Relaxed point defects in Ca3AlP3 (Pnma)

Each is one defect in a periodic cell, named by the atoms that it adds and removes. Nearby atoms may have rearranged, and its site needn't be the most stable one. Unless it was free, the lattice is the bulk crystal's, which may come from another functional.

One P vacancy (Al12Ca36P35, charge +3), relaxed in r2SCAN:
83
Lattice="11.9827 0 0 0 12.2182 0 0 0 13.0789" pbc="T T T"
Ca 4.205 5.122 0.025
Ca 7.774 7.128 0.003
Ca 4.204 9.132 0.023
Ca 4.258 1.015 0.057
Ca 7.706 3.2 0.175
Ca 7.701 11.051 0.173
Ca 0.841 1.019 1.365
Ca 0.862 5.102 1.416
Ca 0.859 9.157 1.412
P 10.751 3.047 1.503
P 10.802 7.128 1.533
P 10.748 11.208 1.503
P 3.116 3.053 1.661
P 3.105 7.127 1.697
P 3.115 11.195 1.661
P 6.541 1.018 1.907
P 6.492 5.108 1.954
P 6.49 9.147 1.956
Al 5.309 3.056 2.624
Al 5.308 11.198 2.625
Al 5.296 7.126 2.657
Ca 9.272 1.019 2.806
Ca 9.28 5.112 2.787
Ca 9.278 9.141 2.788
Ca 3.264 1.017 3.783
Ca 3.279 5.08 3.818
Ca 3.279 9.172 3.818
Al 11.291 3.052 3.883
Al 11.311 7.127 3.882
Al 11.292 11.203 3.883
P 0.492 1.018 4.57
P 0.488 5.077 4.562
P 0.488 9.176 4.558
P 9.118 3.052 4.916
P 9.123 7.126 4.894
P 9.119 11.2 4.916
P 4.855 3.033 4.954
P 4.828 7.124 4.992
P 4.855 11.216 4.955
Ca 6.876 1.017 5.146
Ca 6.867 5.104 5.147
Ca 6.867 9.149 5.148
Ca 10.307 1.018 6.523
Ca 10.279 5.109 6.519
Ca 1.742 7.129 6.526
Ca 10.282 9.142 6.517
Ca 1.722 3.041 6.552
Ca 1.72 11.212 6.55
Ca 5.083 3.154 7.747
Ca 5.085 11.095 7.747
Ca 5.118 7.126 7.846
P 7.149 1.017 8.135
P 7.143 5.119 8.064
P 7.143 9.134 8.064
P 2.876 5.077 8.18
P 2.876 9.18 8.181
P 2.969 1.016 8.264
P 11.511 7.126 8.521
P 11.492 3.037 8.566
P 11.491 11.218 8.569
Al 0.713 1.018 9.236
Ca 8.652 3.135 9.18
Al 0.711 5.099 9.205
Al 0.709 9.152 9.205
Ca 8.651 11.115 9.177
Ca 8.726 7.126 9.278
Al 5.945 1.016 10.067
Ca 2.793 7.127 10.282
Ca 2.767 3.063 10.359
Al 6.663 5.1 10.399
Al 6.664 9.15 10.399
Ca 2.765 11.188 10.361
P 5.545 7.124 11.134
P 5.565 3.036 11.191
P 5.563 11.214 11.189
P 8.872 4.993 11.402
P 8.874 9.263 11.401
P 1.273 9.115 11.549
P 1.146 1.017 11.555
P 1.272 5.136 11.55
Ca 11.29 3.21 11.716
Ca 11.191 7.127 11.72
Ca 11.297 11.037 11.72

One P vacancy (Al12Ca36P35, charge +2, atomic moments summing to 0.2 μB), loosely relaxed in r2SCAN:
83
Lattice="11.9827 0 0 0 12.2182 0 0 0 13.0789" pbc="T T T"
Ca 4.248 1.016 0.04
Ca 4.217 5.108 0.016
Ca 7.76 7.126 0.003
Ca 4.216 9.144 0.016
Ca 7.7 3.128 0.085
Ca 7.7 11.124 0.083
Ca 0.842 1.02 1.362
Ca 0.86 5.1 1.4
Ca 0.861 9.158 1.401
P 10.764 3.05 1.505
P 10.803 7.127 1.532
P 10.764 11.204 1.505
P 3.116 3.051 1.665
P 3.111 7.125 1.684
P 3.117 11.199 1.666
P 6.523 1.018 1.915
P 6.49 5.094 1.942
P 6.49 9.16 1.943
Al 5.311 3.053 2.636
Al 5.306 7.127 2.649
Al 5.312 11.2 2.636
Ca 9.269 1.018 2.786
Ca 9.268 5.105 2.767
Ca 9.268 9.15 2.767
Ca 3.262 1.017 3.798
Ca 3.278 5.083 3.815
Ca 3.279 9.169 3.814
Al 11.288 3.051 3.875
Al 11.302 7.128 3.88
Al 11.288 11.204 3.875
P 0.479 1.018 4.565
P 0.482 5.08 4.56
P 0.483 9.175 4.56
P 9.111 3.055 4.896
P 9.116 7.126 4.886
P 9.112 11.195 4.896
P 4.848 3.038 4.975
P 4.832 7.124 4.99
P 4.848 11.21 4.974
Ca 6.871 1.017 5.151
Ca 6.862 5.095 5.163
Ca 6.861 9.157 5.164
Ca 10.267 1.016 6.527
Ca 1.715 3.048 6.545
Ca 10.263 5.101 6.521
Ca 1.739 7.128 6.53
Ca 10.264 9.151 6.521
Ca 1.715 11.207 6.544
Ca 5.1 3.087 7.83
Ca 5.101 11.164 7.83
Ca 5.13 7.125 7.862
P 7.183 1.018 8.129
P 7.151 5.1 8.077
P 7.149 9.153 8.077
P 2.885 1.019 8.204
P 2.878 5.082 8.182
P 2.878 9.173 8.182
P 11.478 3.049 8.549
P 11.509 7.127 8.513
P 11.478 11.203 8.55
Al 0.687 1.017 9.201
Ca 8.676 3.109 9.235
Al 0.705 5.097 9.198
Al 0.705 9.155 9.199
Ca 8.676 11.141 9.233
Ca 8.723 7.126 9.272
Al 6.408 1.016 10.308
Ca 2.743 3.044 10.331
Ca 2.776 7.127 10.295
Ca 2.742 11.208 10.33
Al 6.67 5.099 10.415
Al 6.67 9.151 10.414
P 5.533 7.125 11.131
P 5.528 3.05 11.154
P 5.527 11.201 11.154
P 8.876 5.026 11.412
P 8.875 9.225 11.411
P 1.138 1.017 11.538
P 1.25 5.121 11.543
P 1.251 9.131 11.544
Ca 11.252 3.181 11.716
Ca 11.176 7.126 11.716
Ca 11.252 11.072 11.717
